Relaxed surfaces of Hf5Ge4 (Pnma)

Miller indices refer to the conventional cell with roughly a = 7.0 Å, b = 13.4 Å, c = 7.1 Å. A slab's termination, or an adsorbate's site, needn't be the most stable one. Unless it was free, the lattice is the bulk crystal's, which may come from another functional.

A (010) slab with H added as an adsorbate (Ge16HHf20), relaxed in RPBE with the first 18 atoms held:
37
Lattice="7.1192 0 0 0 7.1904 0 0 0 27.4746" pbc="T T F"
Ge 5.732 0.033 6.225
Ge 2.172 3.563 6.225
Hf 0.948 1.211 7.179
Hf 4.508 2.385 7.179
Hf 7.02 4.918 7.187
Hf 3.46 5.867 7.187
Ge 3.141 0.891 9.002
Ge 6.701 2.705 9.002
Hf 2.235 3.609 9.123
Ge 4.842 4.586 9.131
Ge 1.283 6.199 9.131
Hf 5.795 7.176 9.123
Hf 1.018 1.248 10.804
Hf 4.577 2.347 10.804
Hf 6.987 4.843 11.169
Hf 3.427 5.942 11.169
Ge 5.725 0.213 11.936
Ge 2.165 3.383 11.936
Ge 4.919 3.816 13.034
Ge 1.376 6.97 13.034
Hf 3.649 1.263 13.79
Hf 0.129 2.369 13.772
Hf 2.503 4.835 14.191
Hf 6.088 5.927 14.165
Ge 5.817 1.011 15.742
Hf 1.287 0.02 15.856
Ge 2.241 2.604 15.87
Hf 4.858 3.577 15.856
Ge 0.38 4.483 15.996
Ge 3.954 6.315 15.966
Hf 3.683 1.308 17.805
Hf 0.004 2.221 17.796
Hf 2.569 4.801 17.784
Hf 6.121 6.043 17.821
H 5.478 0.642 18.588
Ge 4.911 3.697 18.736
Ge 1.414 7.151 18.735
